Relaxed structures from a DFT study of the aqueous cleavage of the Si-Ge bond of Si(OSiH3)(GeH3)2-GeH3 (a cluster model of SiGe under its native oxide) by OH⁻; 3 further explicit waters

They can include metastable forms and fragments. Learned potentials proposed many of the starting structures.

The reactants' complex (3 Ge, 19 H, 5 O and 2 Si atoms, charge -1, singlet), relaxed in B3LYP-D4 in a continuum of water:
29
pbc="F F F"
Si 2.207 -1.65 -0.573
O 1.352 -0.418 0.126
Si 0.407 -0.109 1.469
Ge 1.797 0.866 3.158
Ge -1.358 1.4 0.887
Ge -0.573 -2.135 2.3
O -0.719 0.582 -3.139
O -2.738 2.195 -2.808
O -1.35 -1.602 -1.839
O 1.305 1.713 -1.923
H 2.188 -1.454 -2.038
H 1.589 -2.949 -0.215
H 3.605 -1.618 -0.08
H 2.43 2.184 2.664
H 2.939 -0.096 3.551
H 0.967 1.172 4.422
H -2.366 0.752 -0.084
H -0.833 2.703 0.254
H -2.116 1.764 2.183
H -1.455 -1.789 3.517
H 0.498 -3.148 2.756
H -1.46 -2.815 1.236
H 1.421 1.137 -1.149
H -1.952 1.564 -2.957
H -2.926 2.123 -1.861
H -1.743 -1.283 -1.014
H -1.101 -0.758 -2.347
H -0.555 0.387 -4.073
H 0.537 1.281 -2.425

The products' complex (3 Ge, 19 H, 5 O and 2 Si atoms, charge -1, singlet), relaxed in B3LYP-D4 in a continuum of water:
29
pbc="F F F"
Si 0.949 -2.35 1.602
O 0.194 -1.152 0.775
Si -0.154 -0.512 -0.723
Ge -1.17 -2.287 -1.997
Ge 1.953 0.053 -1.743
Ge 1.728 1.553 2.492
O -1.131 0.746 -0.591
O -2.218 1.31 1.785
O -0.277 3.17 -1.255
O -3.545 0.623 -1.723
H 2.385 -2.417 1.234
H 0.822 -2.071 3.051
H 0.315 -3.658 1.296
H -2.552 -2.701 -1.43
H -0.304 -3.571 -2.026
H -1.402 -1.884 -3.473
H 2.909 -1.165 -1.794
H 1.765 0.516 -3.208
H 2.715 1.184 -1.014
H 1.198 2.264 1.24
H 0.55 0.995 3.31
H 2.514 2.555 3.359
H 2.659 0.401 2.08
H -1.791 1.087 0.911
H -1.482 1.32 2.415
H 0.393 3.39 -0.592
H -0.588 2.254 -0.996
H -3.794 -0.312 -1.682
H -2.64 0.658 -1.301

An intermediate (3 Ge, 19 H, 5 O and 2 Si atoms, charge -1, singlet), relaxed in B3LYP-D4 in a continuum of water:
29
pbc="F F F"
Si -1.587 2.714 -0.834
O -0.378 1.715 -0.366
Si 0.12 0.047 -0.839
Ge 1.061 -2.339 -1.342
Ge -0.034 0.375 -3.219
Ge -1.755 -0.998 0.248
O 1.613 0.286 -0.036
O 0.291 -0.363 3.716
O -0.09 2.105 2.444
O 2.211 -1.378 2.054
H -2.221 3.318 0.366
H -1.071 3.813 -1.691
H -2.632 1.981 -1.598
H 0.235 -3.269 -2.301
H 1.266 -3.293 -0.106
H 2.485 -2.396 -2.004
H 1.354 0.2 -3.888
H -0.953 -0.692 -3.862
H -0.564 1.757 -3.695
H -2.862 -0.032 0.758
H -1.313 -1.831 1.478
H -2.451 -2.003 -0.706
H 1.698 1.187 0.316
H 0.997 -0.786 3.165
H 0.705 -0.21 4.579
H -0.185 1.923 1.487
H 0.033 1.225 2.866
H 2.04 -0.791 1.277
H 1.987 -2.265 1.732

An intermediate (3 Ge, 19 H, 5 O and 2 Si atoms, charge -1, singlet), relaxed in B3LYP-D4 in a continuum of water:
29
pbc="F F F"
Si 0.011 -1.954 1.332
O -0.916 -0.632 1.019
Si -1.008 0.965 0.626
Ge -2.72 1.232 -1.03
Ge -1.42 2.212 2.624
Ge -0.793 -2.167 -2.579
O 0.452 1.494 0.059
O 3.67 -0.536 -0.637
O 1.455 0.347 -2.077
O 2.701 0.865 1.536
H 0.34 -1.989 2.78
H -0.764 -3.165 0.98
H 1.267 -1.915 0.55
H -2.212 0.918 -2.452
H -3.931 0.322 -0.735
H -3.225 2.693 -1.024
H -1.509 3.725 2.335
H -2.75 1.779 3.277
H -0.291 1.988 3.655
H -0.604 -3.761 -2.575
H -2.082 -2.198 -1.63
H -1.653 -2.155 -3.934
H 3.57 -1.477 -0.43
H 3.206 1.659 1.767
H 3.399 -0.067 0.191
H 0.853 -0.428 -2.251
H 0.804 1.093 -0.801
H 2.259 -0.042 -1.656
H 1.893 1.196 1.078
